Relaxed surfaces of NiTe (P63/mmc)

Miller indices refer to the conventional cell with roughly a = 4.0 Å, c = 5.3 Å. A slab's termination, or an adsorbate's site, needn't be the most stable one. Unless it was free, the lattice is the bulk crystal's, which may come from another functional.

A (10-11) slab (16 Ni and 16 Te atoms, net moment 0.4 μB), relaxed in r2SCAN with the first 14 atoms held:
32
Lattice="4.0068 0 0 0 12.7041 0 0 0 25.8859" pbc="T T F"
Te 0 2.079 11.247
Te 2.003 8.431 11.247
Ni 2.003 0.333 11.49
Ni 0 6.685 11.49
Te 2.003 4.939 11.732
Te 0 11.291 11.732
Ni 2.003 2.561 12.943
Ni 0 8.913 12.943
Te 2.003 0.183 14.154
Te 0 6.535 14.154
Ni 2.003 4.789 14.396
Ni 0 11.141 14.396
Te 0 3.043 14.638
Te 2.003 9.395 14.638
Te 2.003 0.682 8.13
Te 2.003 3.857 8.227
Te 0 10.227 8.27
Ni 0 2.273 8.712
Te 0 6.902 8.762
Ni 2.003 8.558 8.778
Ni 0 12.559 9.509
Ni 0 4.49 10
Ni 2.003 10.844 10.029
Ni 0 0.63 15.857
Ni 2.003 6.983 15.886
Ni 2.003 11.619 16.377
Ni 0 2.916 17.108
Te 2.003 4.572 17.124
Ni 2.003 9.201 17.173
Te 2.003 1.247 17.616
Te 0 7.617 17.659
Te 0 10.792 17.756

A (10-11) slab (8 Ni and 8 Te atoms), relaxed in r2SCAN with the first 8 atoms held:
16
Lattice="4.0068 0 0 2.0034 6.3521 0 0 0 24.6748" pbc="T T F"
Ni 4.007 4.456 10.036
Te 4.007 2.079 11.247
Ni 2.003 0.333 11.49
Te 2.003 4.939 11.732
Ni 2.003 2.561 12.943
Te 2.003 0.183 14.154
Ni 2.003 4.789 14.396
Te 4.007 3.043 14.638
Ni 2.003 6.156 7.769
Te 2.003 3.76 8.058
Ni 4.007 2.253 8.684
Te 2.003 0.504 8.827
Ni 4.007 0.69 15.884
Ni 4.007 3.035 17.114
Te 2.003 4.66 17.148
Te 2.003 1.411 17.626

A (20-21) slab (28 Ni and 28 Te atoms, net moment 0.1 μB), relaxed in r2SCAN with the first 18 atoms held:
56
Lattice="8.0136 0 0 2.0034 11.1925 0 0 0 25.8065" pbc="T T F"
Ni 2.003 1.453 11.254
Ni 6.01 1.453 11.254
Te 2.003 11.023 11.941
Te 6.01 11.023 11.941
Ni 2.003 3.983 12.078
Ni 6.01 3.983 12.078
Te 4.007 8.135 12.216
Te 8.014 8.135 12.216
Ni 2.003 6.512 12.903
Ni 6.01 6.512 12.903
Te 4.007 4.889 13.591
Te 8.014 4.889 13.591
Ni 2.003 9.041 13.728
Ni 6.01 9.041 13.728
Te 2.003 2.001 13.865
Te 6.01 2.001 13.865
Ni 4.007 0.378 14.553
Ni 8.014 0.378 14.553
Te 2.005 4.138 7.443
Te 6.014 4.14 7.435
Te 5.933 0.911 8.241
Ni 8.008 2.583 8.164
Te 2.091 0.912 8.279
Ni 4.018 2.605 8.261
Te 2.002 9.099 8.777
Te 6.014 9.09 8.801
Ni 4.008 5.01 9.005
Ni 8.015 4.996 8.976
Ni 8.006 0.452 9.555
Ni 3.994 7.64 9.717
Ni 8.028 7.637 9.716
Te 6.012 6.048 10.24
Ni 4.098 10.201 10.227
Ni 7.925 10.199 10.241
Te 2.003 6.036 10.251
Te 4.014 3.056 10.706
Te 8.007 3.051 10.657
Te 3.999 9.968 15.1
Te 8.02 9.972 15.149
Ni 3.916 2.822 15.579
Ni 8.102 2.824 15.566
Te 2.001 6.976 15.566
Te 6.011 6.987 15.556
Ni 4.019 5.383 16.089
Ni 7.999 5.387 16.09
Ni 6.018 1.379 16.251
Ni 4.006 8.014 16.802
Ni 8.013 8.027 16.83
Te 2 3.934 17.005
Te 6.012 3.924 17.029
Te 3.919 0.919 17.527
Ni 3.996 10.419 17.546
Te 8.091 0.92 17.565
Ni 8.019 10.44 17.642
Te 2 8.884 18.372
Te 6.009 8.886 18.364
